Relaxed structures: amorphous Zr66Ti14Si12Al8 oxide

A learned potential made each cell by melting and quenching, and DFT then relaxed it at 0 K.

A cell of the glass, with its volume free (Al2O65Si4Ti5Zr22), relaxed in r2SCAN+rVV10:
98
Lattice="10.5269 0 0 0 10.5269 0 0 0 10.5269" pbc="T T T"
Zr 3.584 5.333 0.141
O 9.702 4.618 0.231
O 9.05 8.079 0.26
Zr 0.456 8.94 0.29
Zr 3.815 1.701 0.357
Zr 8.418 1.29 0.553
Zr 7.335 7.311 0.71
O 10.02 0.014 1.211
O 2.057 4.476 1.267
O 10.126 2.527 1.378
O 4.17 10.351 1.425
O 2.074 1.951 1.478
O 7.377 2.927 1.459
O 7.307 5.431 1.64
O 0.787 7.58 1.603
O 7.272 0.146 1.658
O 4.602 2.758 2.036
O 4.575 5.369 2.019
Zr 8.99 4.1 2.108
O 3.503 8.021 2.16
Ti 5.981 4.028 2.255
O 6.233 8.069 2.303
Si 3.337 9.627 2.65
O 1.804 10.049 2.623
Zr 0.427 1.093 2.711
Al 4.901 6.983 2.674
Zr 2.78 3.482 3.034
O 9.664 5.693 3.146
Zr 1.579 6.934 3.258
Zr 6.493 9.999 3.333
O 9.02 2.382 3.53
O 2.276 5.217 3.823
O 1.112 2.661 3.873
O 4.382 9.842 3.857
O 6.11 4.389 3.997
O 4.645 6.831 4.338
O 8.302 9.914 4.339
O 6.33 1.183 4.427
O 3.491 2.248 4.538
O 0.046 7.556 4.528
Si 9.475 6.323 4.631
O 2.41 8.236 4.586
O 0.166 0.342 4.706
Zr 8.389 1.45 5.143
O 8.072 6.986 5.062
O 6.203 8.864 5.203
Ti 5.327 5.487 5.49
O 9.97 5.102 5.566
Zr 4.15 8.706 5.645
Zr 1.482 1.797 5.736
Zr 0.882 9.167 5.713
O 2.544 10.49 5.713
Zr 4.983 1.945 5.808
Ti 7.895 8.748 5.81
O 4.221 4.238 6.045
O 7.127 2.8 6.193
O 9.802 2.061 6.517
O 4.861 7.001 6.609
O 1.45 3.619 6.794
Si 0.455 4.926 6.824
O 1.506 6.161 6.795
O 9.688 8.45 6.791
O 4.917 10.494 6.84
O 7.994 0.122 6.887
O 3.189 1.867 7.047
O 6.499 5.188 7.089
O 2.349 8.676 7.165
O 0.824 0.341 7.454
Si 6.752 3.61 7.561
O 7.215 8.352 7.636
O 5.343 2.809 7.812
Zr 2.891 0.055 8.047
Ti 9.619 0.932 8.01
Zr 3.335 3.659 8.068
O 10.046 4.954 8.106
Zr 5.86 6.838 8.396
Zr 2.369 7.034 8.352
Zr 6.404 10.21 8.401
O 4.066 5.634 8.536
O 4.335 8.396 8.508
Ti 9.238 8.069 8.596
O 7.663 3.687 8.858
O 0.423 7.594 9.061
O 9.51 9.788 9.078
O 7.889 6.455 9.244
O 7.51 1.013 9.332
O 1.96 4.719 9.284
Al 8.816 4.911 9.272
O 10.026 1.985 9.421
O 2.372 2.051 9.387
O 4.579 0.335 9.454
O 2.262 9.692 9.907
O 6.366 8.87 10.022
O 4.332 3.52 10.073
Zr 0.924 3.264 10.424
O 2.803 7.193 10.353
O 5.346 6.715 10.481
Zr 4.24 8.761 10.484

A cell of the glass, with its volume free (Al4O66Si4Ti4Zr22), relaxed in r2SCAN+rVV10:
100
Lattice="10.7537 0 0 0 10.7537 0 0 0 10.7537" pbc="T T T"
Zr 10.58 1.157 0.038
Zr 10.116 8.381 0.006
Zr 3.472 2.648 0.085
Al 0.656 4.25 0.145
O 8.257 7.479 0.191
O 4.051 0.752 0.383
O 9.286 10.239 0.433
O 5.673 2.945 0.628
Zr 5.671 4.978 0.952
O 8.709 1.844 1.059
O 7.794 4.871 1.19
O 1.609 5.343 1.241
O 4.82 9.182 1.26
O 6.541 0.457 1.43
Si 4.961 0.024 1.51
O 10.18 6.873 1.491
O 3.656 6.838 1.601
O 0.053 3.336 1.734
O 6.172 6.922 1.671
Al 8.152 10.543 1.739
O 0.464 9.084 1.959
O 0.797 0.938 2.08
O 2.97 3.038 2.148
Si 4.883 7.81 2.077
Zr 8.203 6.907 2.257
Zr 8.947 3.595 2.431
O 7.787 8.944 2.441
Al 1.415 2.5 2.85
O 4.978 4.929 2.929
Zr 2.829 5.159 2.916
Al 0.307 7.535 2.852
Si 0.204 10.399 2.877
O 4.305 0.349 2.965
O 9.36 10.697 3.11
O 9.01 5.261 3.551
O 1.628 6.802 3.644
O 4.83 7.974 3.688
O 8.467 2.451 3.935
O 9.662 7.721 3.92
O 1.324 3.94 4.014
O 7.228 7.098 4.225
Ti 4.137 1.582 4.309
O 5.716 2.318 4.333
O 0.8 9.995 4.3
O 2.115 1.582 4.351
Zr 8.376 9.244 4.46
O 6.602 10.302 4.665
O 3.524 5.686 4.83
Zr 5.59 5.892 4.76
Zr 7.4 1.526 5.31
Zr 4.973 9.091 5.389
Zr 8.724 6.118 5.452
O 7.053 4.876 5.565
O 4.116 0.28 5.701
Zr 2.025 6.776 5.71
O 2.94 8.713 5.672
O 8.912 0.015 5.754
Zr 1.964 10.625 5.771
Zr 1.51 3.267 5.949
O 3.577 2.916 5.969
O 10.718 6.279 5.962
O 8.273 8.133 6.267
O 5.289 7.318 6.359
O 0.92 1.393 6.709
O 2.034 4.999 6.787
O 8.621 2.192 6.859
O 5.972 1.932 6.956
O 0.621 9.677 7.059
O 6.196 9.645 7.225
Ti 4.741 3.284 7.304
O 10.751 3.694 7.369
Zr 9.926 0.378 7.511
O 4.986 5.033 7.522
O 8.81 5.317 7.628
Si 7.603 8.804 7.61
O 1.675 7.292 7.729
Zr 0.275 5.69 8.002
Zr 5.063 0.443 8.104
Ti 9.049 3.39 8.129
O 3.268 10.275 8.089
Ti 5.385 6.65 8.318
O 8.665 9.753 8.346
O 7.115 7.504 8.45
Zr 1.803 9.066 8.632
O 4.119 2.354 8.756
O 9.982 7.162 9.113
O 9.534 1.749 9.167
O 7.523 3.575 9.235
O 4.005 7.391 9.17
O 6.413 0.523 9.47
O 1.56 5.114 9.52
O 0.477 10.417 9.584
Zr 8.251 5.914 9.662
O 6.161 5.778 9.839
O 9.897 4.532 9.921
O 1.471 8.047 10.409
Zr 7.176 2.013 10.472
O 1.428 2.572 10.498
Zr 2.685 6.42 10.496
O 3.905 4.651 10.75

A cell of the glass, with its volume free (Al2O65Si4Ti5Zr22), relaxed in r2SCAN+rVV10:
98
Lattice="10.6483 0 0 0 10.6483 0 0 0 10.6483" pbc="T T T"
O 9.782 6.766 0.119
Zr 8.115 7.852 0.127
O 2.211 1.397 0.205
O 4.724 1.803 0.39
O 6.955 3.433 0.402
O 7.201 5.908 0.455
O 1.75 6.073 0.54
O 8.168 0.988 0.62
Si 0.602 7.217 0.677
O 9.815 3.755 0.878
O 0.393 0.025 1.135
O 4.409 4.898 1.055
O 3.122 9.323 1.118
O 8.915 9.375 1.285
Zr 3.688 3.055 1.505
O 6.592 8.186 1.648
Zr 8.271 4.367 1.812
Zr 5.585 6.424 1.751
O 1.664 3.237 1.882
Zr 7.092 10.248 1.993
O 0.367 7.826 2.207
O 6.676 1.414 2.885
O 8.595 6.1 2.94
Zr 10.292 9.768 2.864
O 0.338 5.194 3.045
O 5.083 10.241 3.003
O 6.226 5.152 3.121
O 3.895 7.039 3.103
Zr 3.428 9.097 3.057
O 4.106 2.127 3.244
Si 1.322 3.994 3.279
O 8.463 3.405 3.514
O 1.708 9.971 3.455
O 8.253 9.753 3.581
Si 5.29 1.127 3.655
O 2.827 4.638 3.675
Zr 10.095 6.629 4.143
Si 3.059 6.157 4.222
O 10.08 0.666 4.361
O 0.931 2.984 4.47
O 1.679 6.932 4.68
O 10.398 8.72 4.736
Zr 7.473 5.12 4.774
Zr 9.357 2.476 5.098
O 3.626 9.327 5.153
O 5.373 0.93 5.273
O 9.571 4.778 5.379
O 8.324 6.902 5.36
Zr 1.57 9.961 5.512
Zr 8.757 9.899 5.585
O 3.737 6.168 5.675
O 6.75 9.014 5.665
O 2.362 1.028 5.846
O 7.321 3.381 5.832
O 8.109 1.064 6.167
Zr 2.273 2.968 6.198
O 6.165 5.797 6.301
Ti 5.198 9.679 6.27
O 4.186 3.571 6.497
O 1.449 4.856 6.475
Ti 1.992 6.703 6.731
Zr 6.27 2.017 6.852
O 10.446 2.667 6.911
O 10.586 10.495 6.879
Al 4.589 5.262 7.016
Zr 7.177 7.42 7.071
O 1.831 8.579 7.054
O 8.88 8.591 7.183
Zr 10.194 4.82 7.43
O 0.263 6.768 7.54
O 5.047 8.234 7.454
O 5.889 10.646 7.676
Al 0.321 1.276 8.012
O 3.16 6.119 8.045
O 8.345 5.623 8.096
O 1.981 2.095 8.158
Zr 0.002 8.755 8.226
O 4.988 2.081 8.575
O 7.363 2.765 8.568
O 5.253 5.027 8.738
O 0.453 4.437 9.12
O 6.914 7.833 9.133
O 0.765 10.496 9.142
Zr 7.064 4.68 9.337
O 3.49 10.407 9.327
Ti 3.413 1.746 9.353
Zr 5.096 8.962 9.421
O 10.102 1.783 9.548
O 9.114 9.361 9.536
Zr 3.344 5.649 10.029
Zr 6.536 1.663 10.147
O 2.917 3.608 10.117
O 1.073 8.37 10.226
Ti 9.67 0.14 10.538
Zr 0.724 3.13 10.521
O 4.525 7.295 10.506
Ti 2.016 10.173 10.609
O 6.209 10.193 10.577

A cell of the glass, with its volume free (Al2O65Si4Ti5Zr22), relaxed in r2SCAN+rVV10:
98
Lattice="10.6367 0 0 0 10.6367 0 0 0 10.6367" pbc="T T T"
O 3.262 9.251 0.028
O 5.886 2.617 0.282
Zr 10.538 2.601 0.346
O 10.241 4.774 0.348
O 8.948 1.165 0.618
O 6.135 5.136 0.566
O 0.927 9.207 0.954
O 8.845 9.275 0.974
O 1.322 1.495 1.163
O 6.351 10.628 1.175
O 3.754 1.013 1.342
O 3.787 3.697 1.352
O 5.082 7.92 1.48
O 8.818 6.734 1.609
Zr 3.05 5.646 1.683
Zr 6.768 6.632 1.767
Zr 2.229 10.328 1.999
Zr 5.864 3.664 2.104
Zr 10.185 8.258 2.138
O 9.742 3.067 2.184
O 1.484 4.504 2.246
Zr 8.183 0.141 2.306
Zr 9.795 5.06 2.425
O 7.228 2.092 2.517
Ti 5.184 0.589 2.703
O 7.628 4.665 2.739
Zr 2.51 2.652 2.771
O 4.895 5.654 2.8
O 2.628 7.262 2.837
O 3.99 9.835 3.102
O 4.708 2.247 3.299
O 0.031 6.659 3.372
O 6.69 7.64 3.527
O 0.985 9.126 3.537
O 9.006 9.243 3.51
O 1.705 0.909 3.594
Zr 4.584 7.818 3.569
Ti 8.519 2.795 3.742
O 6.598 10.507 3.728
O 9.367 1.136 3.828
O 9.714 4.24 4.434
O 2.608 3.494 4.483
Zr 1.472 7.291 4.653
Zr 0.116 10.553 4.859
Zr 7.294 9.011 4.984
O 7.376 2.67 5.125
O 3.45 6.789 5.152
O 5.161 8.679 5.307
O 5.32 4.293 5.653
O 1.039 5.538 5.652
Zr 3.376 4.745 5.756
Si 10.195 4.81 5.921
O 9.013 9.942 5.992
O 0.89 8.692 6.095
Si 6.246 3.087 6.212
O 7.102 7.464 6.262
O 0.822 0.931 6.361
O 9.202 5.917 6.465
O 5.282 1.856 6.649
O 6.587 10.083 6.819
O 10.113 3.479 6.893
O 3.108 9.712 6.87
Zr 5.126 7.42 7.006
O 2.374 3.798 7.229
O 7.19 3.609 7.461
O 3.884 5.885 7.492
Al 8.105 6.7 7.543
Si 1.776 8.994 7.45
Zr 4.639 0.187 7.558
Ti 8.155 10.119 7.629
Zr 1.338 2.187 7.815
O 8.141 1.251 8.122
Al 8.859 2.89 8.064
O 6.414 6.208 8.168
O 8.759 8.313 8.177
O 2.179 7.625 8.28
O 3.074 1.318 8.478
O 5.028 8.757 8.499
O 0.579 5.411 8.651
O 1.093 9.703 8.768
Zr 2.583 5.161 8.857
O 10.344 2.177 9.002
O 4.494 3.982 9.202
O 8.634 6.012 9.234
Zr 6.463 4.561 9.309
O 5.272 0.612 9.479
O 7.51 9.892 9.545
O 8.114 3.281 9.701
O 1.998 3.311 9.845
Si 10.174 5.86 9.765
Ti 8.519 8.266 10.044
Ti 1.773 8.398 10.025
Zr 7.293 1.329 10.111
Zr 3.843 2.28 10.197
O 10.473 7.403 10.326
O 6.891 7.662 10.525
Zr 5.393 9.186 10.472
O 2.565 6.443 10.551

A cell of the glass, with its volume free (Al4O66Si4Ti4Zr22), relaxed in r2SCAN+rVV10:
100
Lattice="10.6891 0 0 0 10.6891 0 0 0 10.6891" pbc="T T T"
Al 9.774 7.502 0.027
O 5.981 0.608 0.15
O 6.367 4.006 0.073
O 7.221 8.799 0.144
O 8.98 3.456 0.326
O 3.564 4.812 0.54
Si 5.975 7.94 0.823
Ti 8.752 9.821 1.134
Zr 2.297 6.389 1.16
O 4.045 1.616 1.289
Zr 7.678 5.056 1.339
Zr 1.171 0.34 1.372
O 1.26 2.335 1.369
O 5.077 9.151 1.387
Ti 0.037 3.868 1.499
O 2.059 9.027 1.456
O 9.457 8.127 1.696
O 7.272 1.939 1.887
O 6.483 6.814 1.902
O 9.875 0.338 2.006
Zr 3.071 3.297 2.027
Zr 5.565 0.327 2.158
O 1.564 4.667 2.231
O 9.596 5.367 2.229
O 3.834 7.057 2.252
O 7.506 10.208 2.42
O 1.282 7.022 2.828
O 9.657 2.915 2.913
O 2.097 0.095 3.126
Al 10.245 7.25 3.134
O 4.433 4.303 3.259
O 7.117 4.82 3.289
Zr 8.588 1.241 3.386
Zr 2.478 8.664 3.46
Zr 5.236 6.321 3.618
O 2.72 2.456 3.883
O 4.555 9.919 3.864
O 5.571 1.52 4.003
O 0.166 8.758 4.012
Zr 8.908 4.399 4.176
O 10.659 0.676 4.535
O 9.498 6.438 4.517
O 3.539 7.183 4.641
O 6.367 7.609 4.767
O 8.596 9.923 4.79
Ti 1.94 0.904 4.851
Si 4.966 0.316 4.999
Zr 4.362 3.21 4.983
Si 10.22 9.882 5.001
O 8.274 2.264 5.114
O 0.089 4.312 5.227
O 2.136 9.758 5.379
O 5.079 5.275 5.585
O 3.786 1.145 5.754
O 2.686 4.207 5.904
Zr 7.326 8.767 5.945
O 8.129 4.813 6.038
O 6.145 10.579 6.036
O 1.288 2.007 6.22
Si 1.182 3.587 6.198
Zr 3.106 6.239 6.315
O 5.912 3.035 6.43
Zr 10.012 5.975 6.525
O 1.131 7.015 6.473
Al 6.476 4.726 6.571
O 10.553 9.577 6.575
Al 1.562 8.795 6.797
O 8.57 7.43 6.866
Zr 7.446 1.748 6.953
O 3.289 8.187 7.091
O 0.703 4.276 7.588
O 8.224 10.553 7.626
O 6.446 8.34 7.944
O 6.422 5.322 8.212
O 3.888 5.897 8.173
O 9.32 5.471 8.386
O 8.277 2.798 8.46
O 1.313 9.312 8.484
O 6.242 1.342 8.667
Zr 7.795 6.789 8.741
Zr 4.45 7.94 8.66
Zr 10.119 10.35 8.675
O 10.619 1.569 8.91
Zr 10.154 3.564 9.087
O 4.703 9.898 9.083
O 4.037 2.91 9.189
Zr 6.827 10.1 9.159
O 9.177 8.399 9.28
Zr 4.758 4.677 9.593
Zr 4.159 1.056 9.911
O 8.468 0.304 10.238
O 5.641 6.961 10.19
O 3.133 7.689 10.161
O 2.403 0.152 10.349
Ti 1.766 8.903 10.255
Zr 7.404 2.201 10.472
O 0.553 4.438 10.534
O 8.453 6.311 10.649
O 0.778 7.211 10.617
O 0.02 9.809 10.683

A cell of the glass, with its volume free (Al2O65Si4Ti5Zr22), relaxed in r2SCAN+rVV10:
98
Lattice="10.8602 0 0 0 10.8602 0 0 0 10.8602" pbc="T T T"
O 0.069 7.537 0.007
O 8.894 5.03 0.084
O 8.359 8.154 0.332
O 6.3 10.845 0.274
Al 2.36 5.888 0.615
O 3.618 2.88 0.804
O 4.019 5.467 0.971
O 0.004 9.995 1.002
O 0.96 4.961 1.058
O 6.397 6.744 1.148
Ti 4.476 10.387 1.08
O 7.811 2.129 1.179
O 2.509 7.468 1.3
O 2.672 10.093 1.511
O 1.479 1.629 1.593
O 5.4 8.981 1.885
Ti 6.922 0.948 2.141
Zr 4.49 7.181 2.165
Zr 7.4 8.268 2.176
O 4.949 0.88 2.252
O 7.867 10.23 2.659
Zr 0.892 10.769 2.653
Zr 3.263 2.367 2.8
Ti 0.58 4.61 2.839
O 9.914 3.697 2.962
O 2.097 3.804 3.419
O 0.445 6.251 3.5
O 10.159 0.852 3.567
O 6.15 7.368 3.653
O 7.227 1.79 3.766
O 3.437 7.664 3.783
O 0.045 9.261 3.771
O 2.476 0.69 3.979
O 4.73 2.886 4.056
O 8.5 7.936 4.059
Zr 9.272 2.55 4.455
Zr 9.139 10.144 4.553
Zr 10.746 7.458 4.941
Si 6.962 7.731 5.05
Ti 6.115 2.692 5.175
O 7.761 3.688 5.369
O 7.254 9.418 5.386
O 4.348 10.152 5.377
Si 3.007 0.234 5.465
Zr 3.443 8.074 5.651
O 8.789 0.877 5.815
O 10.378 3.366 5.881
O 7.177 6.339 5.914
O 9.743 6.221 5.985
O 3.77 6.069 6.106
O 2.031 9.951 6.12
O 1.501 7.37 6.213
O 5.56 8.051 6.161
O 10.085 9.226 6.245
O 5.928 1.192 6.277
O 3.117 1.498 6.424
O 5.41 3.928 6.477
Ti 5.99 10.2 6.528
Zr 8.6 4.897 6.792
O 2.081 4.156 6.888
Zr 5.49 6.109 7.235
Zr 3.76 3.136 7.377
Zr 0.583 9.817 7.6
O 10.784 0.944 7.694
Zr 2.171 6.033 7.693
Zr 0.389 3.128 7.79
Zr 8.674 1.124 7.864
O 3.716 7.578 7.936
O 9.065 3.174 8.031
O 7.198 10.54 7.968
O 0.137 5.221 8.075
O 4.881 9.865 8.201
O 7.205 5.31 8.282
O 4.136 4.99 8.579
O 1.47 8.492 8.791
O 2.124 2.682 8.891
Si 4.607 8.432 8.98
O 7.188 2.026 9.087
O 4.69 2.441 9.088
O 5.918 7.441 9.079
O 9.159 6.877 9.178
O 9.837 9.5 9.316
Zr 5.768 0.65 9.353
O 1.243 0.003 9.831
O 1.979 5.901 9.781
O 10.655 3.376 9.945
O 9.308 1.148 9.973
Zr 10.722 5.399 10.078
Si 9.592 8.113 10.129
Zr 7.355 6.229 10.215
O 3.908 0.448 10.379
Zr 8.489 3.029 10.363
Zr 4.664 4.09 10.36
O 3.929 8.724 10.408
Al 10.416 10.816 10.393
Zr 2.304 1.635 10.552
O 6.544 4.293 10.614
Zr 1.774 8.836 10.803
